Relaxed structures from a DFT study of an O vacancy near the interface of ZrO2/SiO2 on Si(001)

They can include metastable forms and reference structures, such as a clean host or a free molecule. Learned potentials proposed many of the starting structures, and made any amorphous part.

A periodic cell (H8O259Si244Zr66, charge +1, net moment 1 μB), relaxed in HSE06:
577
Lattice="10.8885 10.8885 0 -10.8885 10.8885 0 1.0815 -0.3679 38.1182" pbc="T T T"
O -2.568 8.115 0.232
O -8.034 13.617 0.166
O 2.852 13.616 0.192
O -2.568 19.003 0.233
Si -1.421 9.264 0.287
Si -6.853 14.736 0.295
Si 4.035 14.733 0.319
Si -1.422 20.153 0.286
Si 1.6 1.723 0.424
Si 2.006 7.048 0.395
Si 2.011 17.941 0.39
Si -3.681 6.97 0.517
Si -6.781 9.392 0.455
Si 4.101 9.386 0.458
Si 1.597 12.613 0.454
Si -3.681 17.859 0.52
Si -1.709 3.576 0.64
Si -3.378 12.683 0.594
Si 7.512 12.684 0.598
Si -1.707 14.464 0.646
Si 0.247 8.147 1.573
Si -8.058 10.948 1.646
Si 0.248 19.037 1.569
Si 3.032 5.458 1.736
Si -2.404 10.907 1.74
Si 2.829 10.941 1.658
Si 8.485 10.905 1.74
Si -5.215 13.671 1.678
Si 5.676 13.666 1.689
Si 3.028 16.352 1.742
Si -2.576 5.388 1.828
Si -5.251 8.193 1.771
Si 5.636 8.192 1.774
Si -2.575 16.277 1.831
Si 0.108 2.76 1.866
Si 0.102 13.652 1.889
Si -1.103 6.8 3.024
Si -9.361 9.542 3.022
Si 1.524 9.537 3.032
Si -6.618 12.276 3.003
Si 4.272 12.271 3.012
Si -1.1 17.691 3.025
Si 1.56 4.16 3.086
Si -3.857 9.577 3.073
Si 7.033 9.576 3.074
Si 1.558 15.056 3.098
Si -1.102 1.3 3.212
Si -3.964 4.113 3.184
Si -6.549 6.808 3.152
Si 4.339 6.803 3.153
Si -1.112 12.188 3.226
Si -3.968 15.002 3.182
Si -7.978 8.204 4.412
Si -2.484 8.174 4.398
Si 2.911 8.196 4.416
Si -5.261 10.926 4.411
Si 5.633 10.924 4.415
Si -7.961 13.637 4.405
Si 2.929 13.639 4.408
Si -2.482 19.064 4.401
Si -2.536 2.717 4.46
Si 0.215 5.493 4.463
Si -10.631 10.847 4.52
Si 0.253 10.844 4.528
Si -2.548 13.61 4.471
Si 0.213 16.391 4.473
Si -5.246 5.476 4.561
Si 5.642 5.473 4.565
Si 1.602 1.384 5.816
Si -1.158 4.103 5.8
Si 4.247 4.092 5.834
Si -3.835 6.848 5.831
Si 7.055 6.847 5.833
Si 1.564 6.852 5.809
Si -1.159 9.508 5.828
Si 9.737 9.514 5.825
Si -6.61 9.56 5.79
Si 4.284 9.555 5.791
Si -3.921 12.267 5.815
Si 1.603 12.273 5.817
Si 6.984 12.267 5.808
Si -1.162 14.999 5.806
Si 4.252 14.985 5.833
Si 1.565 17.755 5.812
Si -2.532 10.905 7.142
Si 8.367 10.906 7.145
Si 0.21 2.744 7.163
Si -2.497 5.465 7.192
Si 2.908 5.485 7.167
Si -5.231 8.21 7.164
Si 0.203 8.168 7.197
Si 5.661 8.206 7.169
Si -7.944 10.923 7.197
Si 2.953 10.922 7.192
Si -5.27 13.628 7.186
Si 0.21 13.636 7.16
Si 5.642 13.636 7.17
Si -2.499 16.359 7.205
Si 2.912 16.384 7.163
Si 0.207 19.072 7.204
Si -1.176 1.386 8.514
Si -3.889 4.106 8.533
Si 1.557 4.13 8.523
Si -6.597 6.837 8.524
Si 4.29 6.828 8.521
Si 1.567 9.545 8.527
Si -9.324 9.559 8.548
Si -3.874 9.574 8.53
Si 7.03 9.567 8.53
Si -1.177 12.27 8.502
Si -3.899 14.986 8.53
Si 1.558 15.032 8.513
Si -1.151 6.821 8.573
Si -6.604 12.284 8.583
Si 4.319 12.288 8.555
Si -1.147 17.729 8.579
Si -2.539 2.738 9.897
Si 2.91 2.798 9.908
Si -5.238 5.48 9.896
Si 0.214 5.458 9.921
Si 5.636 5.462 9.894
Si -7.937 8.207 9.901
Si -2.528 8.211 9.901
Si 2.949 8.203 9.892
Si 8.366 8.218 9.929
Si -5.208 10.928 9.915
Si 0.168 10.892 9.855
Si 5.705 10.934 9.901
Si 11.047 10.902 9.885
Si -2.547 13.612 9.885
Si 2.956 13.706 9.856
Si 0.213 16.359 9.918
Si 1.568 12.299 11.085
Si 1.499 1.418 11.182
Si -1.195 4.111 11.245
Si 6.985 6.835 11.241
Si 4.363 9.556 11.224
Si -1.204 14.997 11.214
Si 4.3 4.124 11.309
Si 1.581 6.844 11.255
Si -3.908 6.869 11.252
Si -6.547 9.559 11.259
Si -1.189 9.566 11.292
Si 9.696 9.592 11.335
Si -3.87 12.265 11.324
Si 7.032 12.273 11.328
Si 4.309 15.033 11.299
Si 1.582 17.741 11.261
Si 2.989 11.022 12.411
Si 0.18 13.571 12.444
Si -7.947 11 12.459
Si 0.091 2.683 12.586
Si -2.514 5.543 12.58
Si 2.949 5.531 12.648
Si 0.222 8.215 12.607
Si -2.553 16.37 12.591
Si 0.21 19.093 12.622
Si -5.207 8.211 12.702
Si 5.681 8.19 12.656
Si -2.56 10.871 12.735
Si -5.224 13.638 12.691
Si 5.674 13.655 12.675
Si 2.967 16.44 12.653
Si 8.326 10.916 12.794
Si 1.69 9.651 13.738
Si 1.52 14.963 13.732
Si 1.512 4.077 13.786
Si -9.262 9.65 13.809
Si -1.091 12.241 13.935
Si -3.868 4.213 13.972
Si -1.146 6.877 13.993
Si -6.624 12.232 13.971
Si 4.286 12.246 13.964
Si -3.872 15.028 14.042
Si -1.174 17.725 13.953
Si 4.263 6.922 14.075
Si -6.652 6.96 14.125
Si -3.877 9.515 14.223
Si 6.993 9.495 14.172
Si 9.661 12.299 14.179
Si 2.613 2.543 15.127
Si 0.056 5.251 15.146
Si 2.617 13.449 15.093
Si 0.029 16.092 15.091
Si 3.3 8.794 15.193
Si 5.098 10.427 15.246
Si 0.582 11.114 15.157
Si -2.161 13.871 15.201
Si 0.524 0.228 15.252
Si -4.988 5.797 15.309
Si 5.866 5.767 15.35
Si -7.63 8.828 15.273
Si -5.799 10.442 15.279
Si -2.297 3.199 15.396
Si 8.226 7.867 15.485
Si -2.63 7.886 15.565
O 1.552 1.425 15.665
O 1.572 12.321 15.651
O -1.055 14.989 15.695
O -1.064 4.202 15.797
O -3.823 6.807 15.835
O 7.052 6.788 15.808
H 0.85 5.883 16.222
H 0.818 16.72 16.173
O 3.034 14.298 16.443
O 3.05 3.336 16.477
O 0.319 10.246 16.529
O -2.718 13.082 16.52
O 2.517 8.657 16.655
H 5.367 10.84 16.655
H -5.531 10.871 16.682
O 5.332 16.101 16.737
O 0.315 21.176 16.652
O 5.173 5.348 16.763
O -8.387 8.699 16.753
O 7.77 13.854 16.839
O -1.984 19.034 16.965
O -1.969 8.084 17.081
Si 1.325 9.39 17.485
Si 1.283 20.27 17.603
Si 5.128 14.993 17.856
Si 2.627 3.375 18.032
Si -3.033 13.554 18.031
O -4.464 14.305 17.981
Si 2.486 14.341 17.976
O -0.908 16.83 17.984
O -0.771 5.952 18.102
O 0.978 14.903 18.072
O 1.12 4.004 18.205
O 0.417 8.284 18.225
Si -5.542 15.486 18.17
Si -1.117 18.421 18.201
O 0.334 19.131 18.244
Si -1.009 7.545 18.285
Si 7.842 14.006 18.435
O -1.725 14.394 18.515
O 2.015 10.323 18.601
O -8.201 12.777 18.631
O 2.667 12.868 18.564
O 3.855 4.208 18.699
O 3.722 15.231 18.654
Si -0.469 15.422 18.657
Si -0.25 4.606 18.834
O -8.945 10.262 18.788
O -1.574 3.595 18.858
O -3.305 12.301 18.983
O 6.583 15.194 18.96
O 7.313 12.694 19.159
O 6.021 5.518 19.32
Si 2.092 11.675 19.473
Si -8.801 11.652 19.608
O -1.883 18.633 19.637
O -1.619 7.767 19.794
O 0.598 12.176 19.879
O 0.619 1.314 20.032
O -4.081 10.014 20.016
O 6.679 10.198 19.965
O -0.216 15.649 20.224
O -4.893 6.645 20.333
O 9.128 11.286 20.339
Si -3.251 11.393 20.305
Si 7.519 11.546 20.314
O -0.005 4.907 20.384
Si -4.481 5.11 20.552
O -1.661 11.121 20.557
O 2.996 11.446 20.774
O -7.901 11.457 20.925
Si -4.506 16.053 20.862
Si -0.528 1.074 21.118
Zr -4.957 8.62 21.071
Si -0.387 11.921 21.112
Zr 6.032 8.781 21.209
O -3.069 15.42 21.211
Si -1.66 18.863 21.232
O -3.085 4.941 21.327
O 5.267 15.114 21.299
Si -1.641 7.913 21.402
O 6.348 6.638 21.544
O -5.65 15.064 21.469
O -0.502 19.851 21.573
O 3.17 5.763 21.72
O -3.771 12.075 21.661
O 3.219 16.652 21.661
O 7.152 12.125 21.753
O -0.91 2.455 21.945
Zr -1.073 4.494 21.942
O -3.225 8.064 21.92
O 4.178 8.216 21.922
Zr -1.137 15.349 21.884
O -6.73 8.189 21.964
O 7.869 8.531 21.998
O -0.788 13.283 21.952
O 1.565 7.847 22.143
O -0.843 9.077 22.089
O 2.824 14.067 22.064
Si 3.884 15.257 22.132
O -1.52 17.47 22.105
O 2.838 3.146 22.235
Si 3.853 4.384 22.239
O 1.539 18.583 22.183
O -1.327 6.588 22.319
O 0.429 11.215 22.334
Si 2.995 7.213 22.398
O 10.908 11.171 22.423
Si 2.989 18.046 22.416
O -5.355 10.132 22.567
O 5.632 10.079 22.613
Zr 3.032 11.988 22.683
Zr -7.754 11.922 22.852
O 0.436 4.776 23.244
O 0.418 15.696 23.217
Zr 0.683 20.119 23.155
Zr 0.74 9.291 23.269
O -8.299 9.94 23.304
O 4.801 12.616 23.3
Zr -3.303 17.47 23.348
Zr -3.243 6.502 23.433
O 2.715 10.039 23.445
Zr -4.29 11.672 23.54
Zr 6.491 11.723 23.593
O -5.967 12.768 23.61
O 1.561 1.799 23.779
O 1.616 12.823 23.837
O 3.901 15.453 23.793
O 3.858 4.59 23.892
O -4.413 4.934 23.892
O -4.398 15.858 23.912
O -1.994 4.797 24.042
O -4.997 7.478 24.008
Zr -0.41 12.486 24.041
O -2.016 15.734 23.983
Zr -0.491 1.52 24.093
O 3.32 7.194 24.059
O 5.897 7.526 24.144
Zr -6.394 9.133 24.08
Zr 4.507 9.098 24.108
O -2.45 12.852 24.054
O 3.323 18.045 24.076
O 8.372 12.812 24.173
Zr 1.88 3.791 24.278
Zr 1.908 14.772 24.262
O 0.561 18.722 24.703
Zr -0.435 6.022 24.824
O 0.6 7.839 24.758
O 10.656 10.602 24.849
O -0.175 10.671 24.825
Zr -0.481 16.909 24.806
O -2.19 18.29 24.837
O -2.189 7.377 24.865
O -4.692 10.096 24.964
O 6.107 10.155 25.013
Zr 5.018 16.779 25.05
Zr 5.046 5.872 25.081
O -7.22 11.237 25.118
Zr 7.473 14.449 25.127
Zr -3.36 14.457 25.107
O 0.136 3.059 25.366
O 0.088 13.993 25.358
O 1.404 5.484 25.54
O 3.657 11.546 25.499
O 1.363 16.398 25.542
O -4.289 12.51 25.579
O 6.369 12.632 25.573
Zr -6.32 13.022 25.797
O 2.746 2.989 25.98
O -7.188 8.761 26.019
O 3.684 8.8 26.018
O 2.691 14.044 26.036
O -5.286 14.857 26.014
O 5.581 14.983 26.039
Zr 2.167 7.323 26.117
Zr 2.134 18.228 26.063
O 6.695 6.239 26.448
O -4.184 6.254 26.421
Zr 4.517 13.194 26.356
O 3.776 6.04 26.617
O -2.264 9.738 26.597
O 8.57 9.719 26.589
O 3.737 16.934 26.597
O -1.078 5.994 26.699
O -1.108 16.895 26.694
Zr -4.072 10.61 26.837
Zr -2.585 7.544 26.897
Zr 8.291 7.553 26.862
Zr -0.356 10.445 26.922
Zr 10.48 10.391 26.907
Zr 6.739 10.591 26.879
O 1.47 0.758 26.987
O -2.92 3.688 27.025
O 1.271 9.123 27.001
Zr -7.866 10.439 26.957
Zr 3.033 10.457 27.018
O -2.895 14.607 27.012
O 1.267 19.997 26.966
O 1.457 11.697 27.099
O 9.937 12.33 27.144
O -0.966 12.36 27.14
Zr 0.93 13.634 27.25
Zr 0.948 2.693 27.269
O -6.163 11.709 27.413
O -4.375 8.787 27.688
O 6.473 8.798 27.736
O 4.832 11.534 27.663
Zr 6.483 15.733 27.967
Zr -4.379 15.764 28
O -0.926 18.836 28.126
O 1.916 6.87 28.168
O -0.93 7.903 28.17
O 1.854 17.76 28.153
O -0.5 3.902 28.319
O 7.34 11.935 28.298
O -3.625 11.998 28.278
O 5.011 14.153 28.303
O -0.493 14.812 28.33
O 2.264 3.744 28.439
Zr 8.894 13.347 28.541
Zr -2.002 13.361 28.535
O 2.299 14.621 28.472
Zr 3.356 5.457 28.623
O -2.874 6.121 28.638
O -5.957 14.499 28.559
Zr 3.257 16.405 28.608
O -2.861 17.047 28.661
Zr -0.93 5.847 28.89
Zr -0.932 16.763 28.876
O -5.711 6.268 28.952
O 5.214 6.342 28.989
O -8.093 9.648 28.958
O 2.813 9.637 29.035
O -0.273 10.322 29.009
O 10.62 10.335 29.008
Zr 0.837 8.5 29.12
Zr 0.819 19.416 29.11
Zr -5.274 12.734 29.337
O 0.902 1.867 29.514
Zr -5.115 8.264 29.522
Zr 5.695 12.553 29.456
O -3.58 14.331 29.545
Zr 5.781 8.264 29.585
O 0.884 12.774 29.581
O 7.288 14.294 29.569
O -5.484 10.426 29.777
O 5.465 10.452 29.981
O -7.149 12.361 30.009
O 3.746 12.348 30.067
O 0.167 17.846 30.244
O 0.188 6.927 30.253
Zr 2.362 2.943 30.351
O -1.66 12.717 30.422
O 9.256 12.727 30.434
Zr 2.369 13.816 30.384
O 2.888 5.083 30.506
O -3.523 8.181 30.543
O 2.921 15.968 30.508
O 7.394 8.165 30.574
Zr -7.289 10.314 30.627
Zr 3.583 10.315 30.704
Zr -0.005 11.358 30.755
Zr 10.896 11.367 30.75
O -1.327 4.622 30.923
O -1.323 15.507 30.931
O -6.471 8.427 31.022
O 0.931 9.35 31.035
O 0.951 20.252 31.023
O 4.419 8.424 31.079
O -5.029 13.363 31.399
O 5.857 13.365 31.456
Zr -2.959 14.122 31.562
Zr 7.928 14.128 31.576
O 1.965 0.866 31.757
O 1.078 3.672 31.834
O 1.957 11.732 31.8
O 1.088 14.582 31.852
Si -0.289 4.482 32.143
Si -3.171 8.405 32.106
Si 7.731 8.392 32.137
O 3.539 3.381 32.211
O 3.531 14.268 32.245
Si -0.287 15.381 32.153
O -3.796 4.93 32.271
O -1.702 7.859 32.348
Zr 0.289 7.87 32.324
O -3.8 15.808 32.267
Zr 0.296 18.775 32.324
O 2.434 18.096 32.429
O -1.689 18.737 32.383
O 2.43 7.196 32.451
O 7.488 9.939 32.507
O -3.414 9.953 32.477
O -1.002 10.976 32.462
O 9.901 10.958 32.455
Zr 2.537 5.17 32.641
Zr 2.541 16.068 32.641
Si -6.038 13.476 32.679
Si 4.837 13.474 32.722
O 0.36 5.809 32.775
O -7.664 9.839 32.834
O -3.056 12.597 32.806
O 7.852 12.585 32.8
O 0.362 16.717 32.772
O -4.355 7.588 32.945
O 3.213 9.828 32.888
O 6.542 7.575 32.968
Zr -6.802 7.959 33.146
Si -2.474 11.131 33.107
Si 8.433 11.122 33.113
Si -8.123 11.364 33.139
O -6.616 12.005 33.061
O 4.255 12.004 33.109
O 4.763 5.937 33.164
Zr 4.087 7.945 33.172
Si 2.751 11.354 33.188
O 4.761 16.836 33.152
O -1.082 3.588 33.273
Si -4.484 5.94 33.293
Si 6.408 5.925 33.299
O -1.072 14.483 33.285
O -5.445 14.183 34.025
O 0.298 8.7 34.123
O 5.437 14.191 34.057
O 0.309 19.596 34.126
O 1.947 0.774 34.467
O 1.932 11.653 34.514
O 2.439 5.21 34.598
O 2.444 16.111 34.596
O -3.68 5.834 34.704
O -2.631 10.95 34.727
O 8.279 10.955 34.736
O -3.668 16.7 34.707
Si -0.878 3.428 34.928
Si -0.872 14.316 34.938
O 3.424 7.608 35.017
O 3.429 18.513 34.992
O 0.641 2.863 35.279
O 0.646 13.757 35.3
O -1.62 7.45 35.443
O -2.066 13.375 35.443
O 8.816 13.385 35.444
O -1.612 18.333 35.443
O 3.501 2.516 35.515
O -1.241 4.896 35.49
O 3.499 13.4 35.546
O -1.234 15.78 35.51
Si 1.976 1.924 35.622
Si 2.446 6.45 35.637
Si -0.131 8.128 35.564
Si -5.764 13.669 35.556
Si 5.123 13.664 35.584
Si 2.457 17.354 35.63
Si -0.127 19.019 35.564
Si -2.389 6.045 35.678
O -4.668 12.457 35.704
O 6.222 12.451 35.715
Si 1.972 12.815 35.655
Si -2.383 16.929 35.684
Si -3.059 12.126 35.751
Si 7.834 12.128 35.756
O 0.943 6.978 35.919
O 0.955 17.878 35.923
O -0.078 9.205 36.807
O -5.449 14.67 36.808
O 5.443 14.663 36.833
O -0.082 20.096 36.807
O 1.894 1.228 37.084
O 2.87 5.894 37.103
O 1.884 12.123 37.118
O 2.89 16.795 37.092
O -3.011 5.99 37.176
O -3.013 16.882 37.178
O -2.724 11.68 37.257
O 8.17 11.681 37.26
H -0.156 3.632 37.425
H -5.053 9.599 37.363
H 5.828 9.597 37.368
H -0.142 14.521 37.437
O -6.785 7.896 38.094
O 4.099 7.889 38.094
